Relaxed surfaces of Nb29S4Se6 (C2/m)

Miller indices refer to the conventional cell with roughly a = 31.6 Å, b = 3.4 Å, c = 14.3 Å, beta = 102.9°. A slab's termination, or an adsorbate's site, needn't be the most stable one. Unless it was free, the lattice is the bulk crystal's, which may come from another functional.

A (110) slab (116 Nb, 16 S and 24 Se atoms), relaxed in r2SCAN:
156
Lattice="14.2854 0 0 -3.4139 15.4056 0 0 0 28.0508" pbc="T T F"
Se 9.197 1.864 7.011
Nb 11.918 0.767 7.595
S 2.472 3.096 7.571
Se 6.489 4.783 7.595
Nb 0.088 2.578 7.744
Se -1.259 14.629 7.709
Nb 10.594 3.851 7.901
Nb -1.07 5.189 8.14
Nb 8.695 6.085 8.192
S 7.068 8.199 8.167
Nb 1.444 7.01 8.271
Nb 11.574 7.873 8.444
Nb 4.541 8.228 8.45
Nb -0.006 9.452 8.446
Nb 10.359 10.616 8.648
Nb 2.387 10.789 8.66
Nb -1.588 12.165 8.73
Nb 8.424 13.621 8.935
Nb 10.79 15.209 8.97
Nb 0.811 13.775 9.053
Nb 9.954 0.743 9.2
Nb 8.182 3.588 9.168
Nb 2.661 1.363 9.259
Nb 12.489 2.623 9.498
Nb 1.185 4.27 9.473
S 3.591 6.342 9.657
Nb 6.243 6.417 9.725
Nb 10.874 5.493 9.822
Nb 9.062 8.301 9.914
Nb -0.547 7.021 9.984
Se 4.676 10.17 10.014
Nb 2.256 8.667 10.15
S 8.322 11.181 10.054
Nb 12.111 9.781 10.276
Se 2.893 12.894 10.327
Nb 0.52 11.445 10.421
Se 6.275 13.857 10.436
Nb 10.466 12.663 10.47
Se 4.643 0.429 10.644
Nb -1.199 14.34 10.638
Nb 12.071 0.047 10.795
Se 7.95 1.383 10.808
Nb 0.509 1.775 10.906
Nb 10.293 2.911 11.049
S 2.768 3.14 11.11
Se 6.161 4.163 11.083
Nb 13.134 4.619 11.335
Nb 8.553 5.684 11.309
Nb 1.792 6.238 11.521
Nb 11.377 7.398 11.616
Nb 4.583 7.904 11.573
S 7.109 7.921 11.556
Nb 0.04 9.041 11.853
Nb 9.843 10.22 11.853
Nb 2.858 10.76 11.966
Nb -1.666 11.901 12.111
Nb 8.082 12.829 12.119
Nb 1.149 13.661 12.26
Nb 10.882 14.709 12.388
Nb 9.733 0.265 12.456
Nb 2.831 1.083 12.575
Nb 12.515 2.072 12.703
Nb 7.977 3.16 12.737
Nb 1.08 3.764 12.849
Nb 10.804 4.929 13.008
Nb 6.269 6.017 13.013
S 3.763 6.08 13.124
Nb -0.548 6.581 13.223
Nb 9.006 7.787 13.258
Nb 2.315 8.306 13.424
Nb 12.062 9.396 13.501
Se 4.765 9.749 13.514
S 8.125 10.747 13.579
Nb 0.606 11.131 13.707
Nb 10.375 12.237 13.79
Se 3.01 12.645 13.832
Se 6.192 13.451 13.888
Nb -1.134 13.996 13.967
Nb 8.592 14.98 14.084
Se 4.679 0.119 14.162
Se 7.862 0.925 14.218
Nb 0.497 1.334 14.261
Nb 10.265 2.44 14.343
S 2.747 2.824 14.472
Se 6.106 3.822 14.536
Nb 13.095 4.175 14.55
Nb 8.556 5.264 14.627
Nb 1.865 5.784 14.793
Nb 11.42 6.99 14.827
S 7.108 7.491 14.927
Nb 4.603 7.554 15.038
Nb 0.067 8.642 15.042
Nb 9.791 9.806 15.202
Nb 2.894 10.41 15.313
Nb -1.644 11.498 15.347
Nb 8.04 12.488 15.476
Nb 1.138 13.305 15.595
Nb 10.861 14.267 15.662
Nb 6.309 15.315 15.791
Nb 2.789 0.741 15.932
Nb 12.537 1.669 15.94
Nb 8.013 2.81 16.085
Nb 1.029 3.351 16.198
Nb 10.832 4.53 16.198
Nb -0.506 6.172 16.435
S 3.763 5.65 16.494
Nb 6.288 5.667 16.478
Nb 9.079 7.332 16.53
Nb 2.319 7.887 16.741
Nb 12.023 8.951 16.715
S 8.103 10.43 16.94
Se 4.711 9.408 16.968
Nb 0.579 10.66 17.002
Nb 10.363 11.795 17.145
Se 2.921 12.188 17.243
Nb -1.199 13.524 17.255
Se 6.228 13.141 17.406
Nb 8.657 14.636 17.413
Nb 0.405 0.907 17.581
Nb 10.352 2.126 17.63
Se 1.182 15.119 17.615
Se 7.978 0.676 17.723
Nb 13.045 3.789 17.774
Nb 8.616 4.904 17.901
S 2.549 2.389 17.997
Se 6.196 3.401 18.037
Nb 1.81 5.27 18.137
Nb 11.418 6.55 18.067
Nb -0.002 8.078 18.229
Nb 4.628 7.153 18.326
S 7.28 7.228 18.393
Nb 9.687 9.3 18.578
Nb -1.618 10.947 18.553
Nb 8.211 12.207 18.792
Nb 2.689 9.982 18.882
Nb 0.917 12.828 18.851
Nb 6.647 15.201 18.997
Nb 10.953 13.767 19.08
Nb -0.966 15.355 19.116
Nb 12.46 1.406 19.321
Nb 8.485 2.781 19.391
Nb 0.513 2.954 19.402
Nb 10.878 4.119 19.604
Nb 6.331 5.343 19.601
Nb -0.703 5.698 19.607
Nb 9.427 6.561 19.779
S 3.804 5.372 19.884
Nb 2.176 7.486 19.858
Nb 11.941 8.382 19.911
Nb 0.277 9.72 20.15
Nb 10.784 10.993 20.307
Se 8.716 14.347 20.341
Se 4.382 8.788 20.456
S 8.4 10.474 20.48
Nb -1.047 12.803 20.456
Se 1.675 11.707 21.039

A (100) slab (29 Nb, 4 S and 6 Se atoms), relaxed in r2SCAN with the first 25 atoms held:
39
Lattice="3.3628 0 0 0 14.2854 0 0 0 32.8514" pbc="T T F"
Nb 0 7.458 11.942
Nb 1.681 5.204 12.4
Nb 0 2.992 12.86
Se 1.681 12.065 13.091
Se 1.681 1.121 13.736
Nb 0 10.181 13.882
Nb 1.681 7.868 14.237
Nb 0 5.648 14.718
Nb 1.681 3.463 15.295
Nb 0 1.241 15.808
S 1.681 10.066 15.813
Nb 0 8.34 16.494
Se 1.681 13.616 16.666
Nb 1.681 6.179 17.088
Nb 0 4 17.601
Nb 1.681 1.778 18.163
Nb 1.681 9.243 18.724
Nb 0 13.742 18.725
S 0 11.177 18.782
Nb 0 6.87 19.335
Nb 1.681 4.631 19.863
S 1.681 0.325 20.415
Nb 0 2.258 20.474
Nb 1.681 12.045 20.473
Nb 0 9.723 21.035
Nb 0 7.121 7.756
S 1.681 5.198 8.063
Nb 0 9.498 9.222
Nb 1.681 7.205 9.758
Nb 0 4.809 9.966
Se 1.681 2.888 10.732
Nb 0 11.623 10.975
Nb 1.681 9.695 11.54
Nb 1.681 7.445 21.464
Nb 0 5.101 21.871
Se 0 12.122 22.55
Nb 0 7.947 23.475
Nb 1.681 10.172 23.453
Se 0 9.745 25.375

A (40-1) slab (58 Nb, 8 S and 12 Se atoms), relaxed in r2SCAN with the first 36 atoms held:
78
Lattice="3.3628 0 0 1.6814 29.4513 0 0 0 29.2455" pbc="T T F"
Se 3.363 2.671 11.742
Nb 3.363 5.539 11.748
Nb 3.363 8.86 11.716
Nb 3.363 12.214 11.705
Nb 3.363 15.503 11.802
Se 1.681 19.872 12.324
Nb 1.681 22.718 12.472
Nb 1.681 25.949 12.656
S 1.681 28.646 12.859
Nb 1.681 10.619 13.277
Nb 1.681 3.848 13.435
Nb 1.681 13.871 13.396
Nb 1.681 7.151 13.472
Se 1.681 16.682 13.509
Nb 3.363 21.068 14.014
Nb 3.363 24.302 14.221
Nb 3.363 27.526 14.338
S 3.363 5.469 14.428
S 1.681 1.687 14.818
Nb 3.363 9.082 14.907
Nb 3.363 12.305 15.025
Nb 3.363 15.539 15.231
Se 1.681 19.926 15.736
Nb 0 0.005 15.773
Nb 3.363 3.308 15.811
Nb 1.681 22.736 15.849
Nb 1.681 25.989 15.969
S 1.681 7.961 16.387
Nb 1.681 10.658 16.589
Nb 1.681 13.889 16.774
Se 1.681 16.735 16.922
Nb 3.363 21.105 17.444
Nb 1.681 1.617 17.498
Se 1.681 4.486 17.504
Nb 3.363 24.393 17.54
Nb 3.363 27.747 17.529
S 1.681 13.605 7.321
Nb 3.363 21.959 7.535
Nb 3.363 24.638 7.538
Nb 3.363 27.255 7.811
Se 3.363 3.243 8.079
Nb 3.363 12.05 8.38
Nb 3.363 15.103 8.516
Nb 3.363 9.046 8.606
Nb 3.363 5.776 8.755
S 1.681 20.457 8.802
Nb 1.681 23.041 9.254
Se 1.681 28.813 9.252
Nb 1.681 26.051 9.447
Nb 1.681 3.882 9.94
Se 1.681 16.592 9.926
Nb 1.681 10.515 10.091
Nb 1.681 13.743 10.074
Nb 1.681 7.26 10.198
Nb 3.363 21.096 10.636
Nb 3.363 24.422 11.022
Nb 3.363 27.801 11.117
Nb 3.363 8.806 18.129
Nb 3.363 12.185 18.224
Nb 3.363 15.511 18.61
Nb 1.681 29.347 19.048
Nb 1.681 22.864 19.171
Nb 1.681 26.093 19.154
Nb 3.363 3.274 19.305
Se 1.681 20.015 19.32
Nb 1.681 10.556 19.799
Se 1.681 7.795 19.993
Nb 1.681 13.566 19.991
S 1.681 16.15 20.444
Nb 1.681 1.38 20.491
Nb 3.363 27.562 20.64
Nb 3.363 21.504 20.73
Nb 3.363 24.557 20.865
Se 1.681 3.913 21.167
Nb 3.363 9.352 21.434
Nb 3.363 11.969 21.707
Nb 3.363 14.649 21.711
S 1.681 23.002 21.925
